Relaxed structures: P63/mmc SrCuAs(10-10) on Fm-3m BaO(100)

2 cells of SrCuAs(10-10) on 5 of BaO(100), with [0001] along [01-3]; the film is strained by +2.8% and +2.5% in the plane and −1.1% along its normal. The learned potential PET-MAD placed the film on the substrate, for up to three pairs of terminations. DFT then relaxed up to 6 Å on each side of the interface, with the rest of the substrate held and the rest of the film rigid, and the same atoms of each slab alone.

The interface (24 As, 35 Ba, 24 Cu, 35 O and 24 Sr atoms), relaxed in r2SCAN+rVV10:
142
Lattice="3.9007 7.8013 0 -7.8013 3.9007 0 0 0 56" pbc="T T F"
Ba -3.901 3.9 7.557
Ba 0 3.9 7.557
Ba -3.901 7.8 7.557
Ba -0.001 7.8 7.557
Ba 3.9 7.8 7.557
O -1.955 1.942 7.695
O -5.856 5.843 7.695
O -1.955 5.843 7.695
O 1.946 5.843 7.695
O -1.955 9.743 7.695
O -0.007 0.004 10.229
O -3.908 3.905 10.229
O -0.007 3.905 10.229
O -3.908 7.806 10.229
O -0.007 7.806 10.229
Ba -1.947 1.954 10.287
Ba -5.848 5.855 10.287
Ba -1.947 5.855 10.287
Ba 1.953 5.855 10.287
Ba -1.947 9.755 10.287
Ba 0 0 13.067
O -1.95 1.95 13.067
Ba -3.901 3.901 13.067
Ba 0 3.901 13.067
O -5.851 5.851 13.067
O -1.95 5.851 13.067
O 1.95 5.851 13.067
Ba -3.901 7.801 13.067
Ba 0 7.801 13.067
O -1.95 9.752 13.067
O 0 0 15.825
Ba -1.95 1.95 15.825
O -3.901 3.901 15.825
O 0 3.901 15.825
Ba -5.851 5.851 15.825
Ba -1.95 5.851 15.825
Ba 1.95 5.851 15.825
O -3.901 7.801 15.825
O 0 7.801 15.825
Ba -1.95 9.752 15.825
Ba 0 0 18.583
O -1.95 1.95 18.583
Ba -3.901 3.901 18.583
Ba 0 3.901 18.583
O -5.851 5.851 18.583
O -1.95 5.851 18.583
O 1.95 5.851 18.583
Ba -3.901 7.801 18.583
Ba 0 7.801 18.583
O -1.95 9.752 18.583
O -7.8 3.9 21.282
Ba 1.926 5.844 21.328
Ba -5.822 5.856 21.327
Ba -1.961 1.945 21.37
O -3.875 3.863 21.435
Ba -1.949 5.849 21.361
O -0.023 7.835 21.432
Ba -1.936 9.753 21.369
O -0.02 3.861 21.459
O -3.879 7.837 21.458
Ba -7.794 3.902 23.948
O -1.951 5.848 23.946
O 1.85 5.796 23.881
O -5.752 5.897 23.882
O -1.888 1.887 24.114
Ba 0.077 3.873 24.129
Ba -3.976 7.825 24.13
O -2.008 9.807 24.111
Ba -3.807 3.981 24.154
Ba -0.089 7.713 24.153
Cu -1.88 1.379 26.014
Cu -2.02 10.303 26.014
As -0.001 9.736 27.224
As -3.9 11.687 27.169
Sr -4.948 4.78 28.337
Sr 1.049 6.89 28.334
Sr -0.997 2.869 28.464
Sr -2.901 8.799 28.463
As -1.949 5.834 29.487
As -5.85 7.785 29.487
Cu 0.001 9.734 29.623
Cu -3.9 11.685 29.578
Cu 0.006 4.874 30.736
Cu -3.905 6.793 30.736
As 1.95 8.747 30.797
As -1.949 10.721 30.797
Sr -2.92 3.902 31.977
Sr -6.816 5.847 31.977
Sr -0.979 7.764 31.977
Sr -4.885 9.72 31.977
As 0.001 4.859 33.192
As -3.9 6.809 33.192
Cu 1.951 8.758 33.192
Cu -1.95 10.708 33.192
Cu -1.948 5.832 34.391
Cu -5.849 7.783 34.391
As 0.001 9.734 34.392
As -3.899 11.684 34.392
Sr -0.974 2.908 35.611
Sr -4.874 4.859 35.611
Sr 0.976 6.809 35.609
Sr -2.925 8.759 35.609
As -1.949 5.834 36.826
As -5.85 7.784 36.826
Cu 0.001 9.733 36.827
Cu -3.9 11.683 36.827
Cu 0.002 4.857 38.026
Cu -3.899 6.808 38.026
As 1.952 8.759 38.026
As -1.949 10.709 38.026
Sr -2.924 3.883 39.245
Sr -6.824 5.834 39.245
Sr -0.974 7.784 39.243
Sr -4.875 9.735 39.243
As 0.001 4.859 40.461
As -3.9 6.809 40.461
Cu 1.951 8.758 40.461
Cu -1.95 10.708 40.461
Cu -1.948 5.832 41.66
Cu -5.849 7.783 41.66
As 0.001 9.734 41.66
As -3.899 11.684 41.66
Sr -0.974 2.908 42.88
Sr -4.874 4.859 42.88
Sr 0.976 6.809 42.877
Sr -2.925 8.759 42.877
As -1.952 5.835 44.09
As -5.852 7.785 44.09
Cu 0.001 9.736 44.091
Cu -3.899 11.686 44.091
Cu -0.002 4.861 45.277
Cu -3.903 6.811 45.277
As 1.952 8.758 45.345
As -1.949 10.709 45.345
Sr -2.934 3.87 46.428
Sr -6.835 5.821 46.428
Sr -0.963 7.8 46.427
Sr -4.864 9.75 46.427
As -0.004 4.858 47.699
As -3.905 6.808 47.699
Cu -1.954 5.833 48.471
Cu -5.855 7.784 48.471

The strained slab of P63/mmc SrCuAs(10-10) alone (24 As, 24 Cu and 24 Sr atoms), relaxed in r2SCAN+rVV10:
72
Lattice="3.9007 7.8013 0 -7.8013 3.9007 0 0 0 35.84" pbc="T T F"
Cu 1.949 8.754 6.871
Cu -1.952 10.704 6.871
As -0.002 9.729 7.64
As -3.902 11.679 7.64
Sr -0.971 2.91 8.899
Sr -4.872 4.86 8.899
Sr 0.971 6.796 8.899
Sr -2.929 8.747 8.899
As -1.95 5.828 10.008
As -5.851 7.778 10.008
Cu 0 9.729 10.059
Cu -3.901 11.679 10.059
Cu 0 4.853 11.248
Cu -3.901 6.803 11.248
As 1.951 8.753 11.259
As -1.95 10.704 11.259
Sr -2.921 3.886 12.464
Sr -6.822 5.836 12.464
Sr -0.979 7.77 12.463
Sr -4.88 9.72 12.463
As 0.001 4.853 13.677
As -3.899 6.803 13.677
Cu 1.951 8.752 13.677
Cu -1.95 10.702 13.677
Cu -1.948 5.826 14.876
Cu -5.849 7.777 14.876
As 0.001 9.728 14.877
As -3.899 11.678 14.877
Sr -0.973 2.902 16.096
Sr -4.874 4.852 16.096
Sr 0.976 6.803 16.093
Sr -2.924 8.753 16.093
As -1.949 5.828 17.311
As -5.85 7.778 17.311
Cu 0.001 9.727 17.311
Cu -3.9 11.677 17.311
Cu 0.002 4.851 18.511
Cu -3.899 6.801 18.511
As 1.952 8.752 18.511
As -1.949 10.703 18.511
Sr -2.924 3.877 19.73
Sr -6.824 5.828 19.73
Sr -0.974 7.778 19.728
Sr -4.875 9.729 19.728
As 0.001 4.853 20.946
As -3.899 6.803 20.946
Cu 1.951 8.752 20.946
Cu -1.95 10.702 20.946
Cu -1.948 5.826 22.145
Cu -5.849 7.777 22.145
As 0.001 9.728 22.145
As -3.899 11.678 22.145
Sr -0.973 2.902 23.364
Sr -4.874 4.852 23.364
Sr 0.976 6.803 23.362
Sr -2.924 8.753 23.362
As -1.951 5.829 24.575
As -5.852 7.779 24.575
Cu 0.002 9.73 24.576
Cu -3.899 11.68 24.576
Cu -0.002 4.855 25.762
Cu -3.902 6.805 25.762
As 1.952 8.752 25.83
As -1.949 10.703 25.83
Sr -2.934 3.864 26.913
Sr -6.834 5.815 26.913
Sr -0.963 7.794 26.912
Sr -4.864 9.744 26.912
As -0.004 4.851 28.184
As -3.905 6.802 28.184
Cu -1.954 5.827 28.956
Cu -5.855 7.778 28.956
